Relaxed structures from a DFT study of the Σ3 (112)[1-10] symmetric tilt grain boundary in fcc Al

They can include metastable forms and reference structures, such as a clean host or a free molecule. Learned potentials proposed many of the starting structures, and made any amorphous part.

One form of the boundary (Al32), relaxed in r2SCAN:
{"group": "Pmn2_1", "cell": {"a": 2.825, "b": 6.919, "c": 26.775}, "sites": [["Al", "2a", 0, 0.0537, 0.0204], ["Al", "2a", 0, 0.0556, 0.2063], ["Al", "2a", 0, 0.2766, 0.7346], ["Al", "2a", 0, 0.2767, 0.5523], ["Al", "2a", 0, 0.2989, 0.3675], ["Al", "2a", 0, 0.384, 0.906], ["Al", "2a", 0, 0.3881, 0.0841], ["Al", "2a", 0, 0.3897, 0.2658], ["Al", "2a", 0, 0.611, 0.675], ["Al", "2a", 0, 0.6123, 0.4942], ["Al", "2a", 0, 0.7213, 0.3244], ["Al", "2a", 0, 0.7224, 0.9603], ["Al", "2a", 0, 0.7226, 0.1436], ["Al", "2a", 0, 0.9408, 0.8007], ["Al", "2a", 0, 0.9446, 0.6135], ["Al", "2a", 0, 0.9528, 0.4252]]}

One form of the boundary (Al34), relaxed in r2SCAN:
{"group": "Pmc2_1", "cell": {"a": 2.825, "b": 6.919, "c": 28.321}, "sites": [["Al", "2a", 0, 0.1113, 0.6497], ["Al", "2a", 0, 0.1172, 0.2981], ["Al", "2a", 0, 0.1177, 0.4721], ["Al", "2a", 0, 0.2133, 0.8543], ["Al", "2a", 0, 0.2154, 0.0287], ["Al", "2a", 0, 0.4493, 0.5857], ["Al", "2a", 0, 0.4515, 0.415], ["Al", "2a", 0, 0.4565, 0.2476], ["Al", "2b", 0.5, 0.117, 0.5596], ["Al", "2b", 0.5, 0.1174, 0.3851], ["Al", "2b", 0.5, 0.1412, 0.2105], ["Al", "2b", 0.5, 0.2058, 0.7635], ["Al", "2b", 0.5, 0.2146, 0.942], ["Al", "2b", 0.5, 0.2169, 0.1145], ["Al", "2b", 0.5, 0.4505, 0.6699], ["Al", "2b", 0.5, 0.451, 0.5003], ["Al", "2b", 0.5, 0.4531, 0.3304]]}

One form of the boundary (Al34), relaxed in r2SCAN:
{"group": "Pmc2_1", "cell": {"a": 2.825, "b": 6.919, "c": 28.322}, "sites": [["Al", "2a", 0, 0.1113, 0.8813], ["Al", "2a", 0, 0.1172, 0.2328], ["Al", "2a", 0, 0.1177, 0.0589], ["Al", "2a", 0, 0.2134, 0.6767], ["Al", "2a", 0, 0.2154, 0.5022], ["Al", "2a", 0, 0.4493, 0.9453], ["Al", "2a", 0, 0.4515, 0.116], ["Al", "2a", 0, 0.4565, 0.2833], ["Al", "2b", 0.5, 0.117, 0.9713], ["Al", "2b", 0.5, 0.1173, 0.1459], ["Al", "2b", 0.5, 0.1411, 0.3204], ["Al", "2b", 0.5, 0.2058, 0.7674], ["Al", "2b", 0.5, 0.2147, 0.5889], ["Al", "2b", 0.5, 0.217, 0.4164], ["Al", "2b", 0.5, 0.4505, 0.8611], ["Al", "2b", 0.5, 0.451, 0.0306], ["Al", "2b", 0.5, 0.453, 0.2005]]}

One form of the boundary (Al34), relaxed in r2SCAN:
{"group": "Pmc2_1", "cell": {"a": 2.825, "b": 6.919, "c": 28.322}, "sites": [["Al", "2a", 0, 0.0435, 0.665], ["Al", "2a", 0, 0.0485, 0.4977], ["Al", "2a", 0, 0.0507, 0.327], ["Al", "2a", 0, 0.2846, 0.8839], ["Al", "2a", 0, 0.2866, 0.0584], ["Al", "2a", 0, 0.3823, 0.4406], ["Al", "2a", 0, 0.3828, 0.6145], ["Al", "2a", 0, 0.3887, 0.263], ["Al", "2b", 0.5, 0.047, 0.5822], ["Al", "2b", 0.5, 0.049, 0.4123], ["Al", "2b", 0.5, 0.0495, 0.2428], ["Al", "2b", 0.5, 0.2831, 0.7981], ["Al", "2b", 0.5, 0.2853, 0.9706], ["Al", "2b", 0.5, 0.2942, 0.1491], ["Al", "2b", 0.5, 0.3589, 0.7021], ["Al", "2b", 0.5, 0.3827, 0.5276], ["Al", "2b", 0.5, 0.383, 0.353]]}

One form of the boundary (Al34), relaxed in r2SCAN:
{"group": "Pmc2_1", "cell": {"a": 2.825, "b": 6.919, "c": 28.321}, "sites": [["Al", "2a", 0, 0.0469, 0.888], ["Al", "2a", 0, 0.049, 0.0578], ["Al", "2a", 0, 0.0495, 0.2274], ["Al", "2a", 0, 0.2831, 0.6721], ["Al", "2a", 0, 0.2854, 0.4996], ["Al", "2a", 0, 0.2942, 0.3211], ["Al", "2a", 0, 0.3588, 0.7681], ["Al", "2a", 0, 0.3826, 0.9426], ["Al", "2a", 0, 0.383, 0.1172], ["Al", "2b", 0.5, 0.0435, 0.8051], ["Al", "2b", 0.5, 0.0484, 0.9725], ["Al", "2b", 0.5, 0.0507, 0.1432], ["Al", "2b", 0.5, 0.2847, 0.5863], ["Al", "2b", 0.5, 0.2867, 0.4118], ["Al", "2b", 0.5, 0.3822, 0.0296], ["Al", "2b", 0.5, 0.3827, 0.8556], ["Al", "2b", 0.5, 0.3887, 0.2072]]}

The boundary's supercell (Al128), relaxed in r2SCAN:
128
Lattice="5.6493 6.9189 0 -5.6493 6.9189 0 0 0 26.7754" pbc="T T T"
Al -4.943 7.344 0.554
Al -2.119 7.344 0.554
Al 0.706 7.344 0.554
Al 3.531 7.344 0.554
Al -3.531 5.047 1.398
Al -0.706 5.047 1.397
Al 2.118 5.047 1.397
Al -0.706 11.966 1.397
Al -2.119 2.729 2.24
Al 0.706 2.729 2.239
Al -2.118 9.648 2.24
Al 0.706 9.648 2.24
Al -3.531 7.341 3.044
Al -0.706 7.341 3.044
Al 2.118 7.341 3.044
Al 4.943 7.341 3.044
Al -2.119 5.039 3.855
Al 0.706 5.039 3.855
Al 3.531 5.039 3.855
Al 0.706 11.958 3.855
Al -0.706 2.72 4.686
Al 2.119 2.72 4.686
Al -0.706 9.639 4.686
Al 2.118 9.639 4.686
Al -4.943 7.334 5.507
Al -2.119 7.334 5.507
Al 0.706 7.334 5.507
Al 3.531 7.334 5.507
Al -3.531 5.037 6.286
Al -0.706 5.036 6.286
Al 2.118 5.036 6.286
Al -0.706 11.955 6.286
Al -2.118 2.721 7.121
Al 0.706 2.721 7.12
Al -2.119 9.64 7.12
Al 0.706 9.64 7.121
Al -3.531 7.347 7.997
Al -0.706 7.347 7.997
Al 2.119 7.347 7.997
Al 4.943 7.347 7.997
Al -2.119 5.028 8.702
Al 0.706 5.028 8.701
Al 3.531 5.028 8.702
Al 0.706 11.947 8.702
Al 0.706 1.996 9.849
Al -2.119 8.915 9.849
Al 0.706 8.915 9.849
Al 3.531 8.915 9.849
Al -0.706 4.199 10.859
Al 2.118 4.199 10.859
Al -0.706 11.118 10.859
Al 2.119 11.118 10.859
Al -4.943 6.526 11.415
Al -2.119 6.526 11.415
Al 0.706 6.526 11.415
Al 3.531 6.526 11.415
Al -0.706 1.867 12.333
Al -3.531 8.786 12.333
Al -0.706 8.786 12.333
Al 2.119 8.786 12.333
Al -2.118 4.184 13.222
Al 0.706 4.184 13.222
Al -2.118 11.103 13.222
Al 0.706 11.103 13.222
Al -3.531 6.494 13.942
Al -0.706 6.494 13.942
Al 2.119 6.494 13.942
Al 4.943 6.494 13.941
Al 0.706 1.872 14.785
Al -2.118 8.791 14.785
Al 0.706 8.791 14.785
Al 3.531 8.791 14.785
Al -0.706 4.19 15.627
Al 2.118 4.19 15.627
Al -0.706 11.108 15.627
Al 2.119 11.108 15.627
Al -4.943 6.497 16.431
Al -2.118 6.496 16.432
Al 0.706 6.496 16.432
Al 3.531 6.496 16.432
Al -0.706 1.88 17.243
Al -3.531 8.799 17.243
Al -0.706 8.799 17.243
Al 2.119 8.799 17.243
Al -2.118 4.199 18.074
Al 0.706 4.199 18.074
Al -2.119 11.118 18.073
Al 0.706 11.118 18.073
Al -3.531 6.504 18.895
Al -0.706 6.504 18.895
Al 2.119 6.504 18.895
Al 4.943 6.504 18.895
Al 0.706 1.883 19.674
Al -2.118 8.802 19.674
Al 0.706 8.802 19.674
Al 3.531 8.801 19.674
Al -0.706 4.198 20.508
Al 2.119 4.198 20.508
Al -0.706 11.117 20.508
Al 2.118 11.117 20.508
Al -4.943 6.491 21.385
Al -2.119 6.491 21.385
Al 0.706 6.491 21.385
Al 3.531 6.491 21.385
Al -0.706 1.891 22.09
Al -3.531 8.81 22.089
Al -0.706 8.81 22.089
Al 2.119 8.81 22.089
Al -3.531 4.923 23.237
Al -0.706 4.923 23.237
Al 2.119 4.923 23.237
Al -0.706 11.842 23.237
Al -2.119 2.72 24.247
Al 0.706 2.72 24.247
Al -2.118 9.639 24.247
Al 0.706 9.639 24.247
Al -3.531 7.312 24.803
Al -0.706 7.312 24.803
Al 2.119 7.312 24.803
Al 4.943 7.312 24.802
Al -2.119 5.052 25.721
Al 0.706 5.052 25.721
Al 3.531 5.051 25.721
Al 0.706 11.971 25.721
Al -0.706 2.735 26.609
Al 2.118 2.735 26.609
Al -0.706 9.654 26.609
Al 2.118 9.654 26.609

The cleaved cell (Al32), relaxed in r2SCAN:
32
Lattice="2.8246 0 0 0 6.9189 0 0 0 39.7754" pbc="T T F"
Al 0.703 1.843 7.201
Al 2.116 4.11 8.002
Al 0.703 6.423 8.697
Al 2.116 1.829 9.639
Al 0.703 4.148 10.437
Al 2.116 6.459 11.185
Al 0.703 1.858 12.035
Al 2.116 4.187 12.848
Al 0.703 6.494 13.666
Al 2.116 1.891 14.476
Al 0.703 4.206 15.292
Al 2.116 6.522 16.125
Al 0.703 1.906 16.891
Al 2.116 4.22 17.705
Al 0.703 6.521 18.616
Al 2.116 1.93 19.285
Al 2.116 4.887 20.4
Al 0.703 2.718 21.441
Al 2.116 0.383 21.895
Al 0.703 5.076 22.86
Al 2.116 2.772 23.775
Al 0.703 0.462 24.428
Al 2.116 5.095 25.297
Al 0.703 2.78 26.169
Al 2.116 0.482 26.915
Al 0.703 5.083 27.743
Al 2.116 2.77 28.62
Al 0.703 0.468 29.337
Al 2.116 5.067 30.141
Al 0.703 2.754 31.096
Al 2.116 0.438 31.776
Al 0.703 5.108 32.574

The cleaved cell (Al32), relaxed in r2SCAN:
32
Lattice="2.8246 0 0 0 6.9189 0 0 0 39.7754" pbc="T T F"
Al 0.703 1.626 7.16
Al 0.703 4.248 8.122
Al 2.116 6.642 8.762
Al 0.703 2.028 9.821
Al 2.116 4.348 10.547
Al 0.703 6.622 11.315
Al 2.116 2.021 12.191
Al 0.703 4.331 12.973
Al 2.116 6.643 13.778
Al 0.703 2.028 14.611
Al 2.116 4.352 15.413
Al 0.703 6.658 16.259
Al 2.116 2.054 17.03
Al 0.703 4.37 17.844
Al 2.116 6.682 18.733
Al 0.703 2.055 19.439
Al 2.116 4.38 20.242
Al 0.703 6.639 21.336
Al 2.116 2.088 21.793
Al 2.116 4.766 22.915
Al 0.703 2.652 24.02
Al 2.116 0.307 24.188
Al 0.703 5.071 25.334
Al 2.116 2.792 26.324
Al 0.703 0.484 26.844
Al 2.116 5.119 27.777
Al 0.703 2.795 28.708
Al 2.116 0.494 29.327
Al 0.703 5.105 30.181
Al 2.116 2.791 31.169
Al 0.703 0.467 31.777
Al 2.116 5.153 32.615
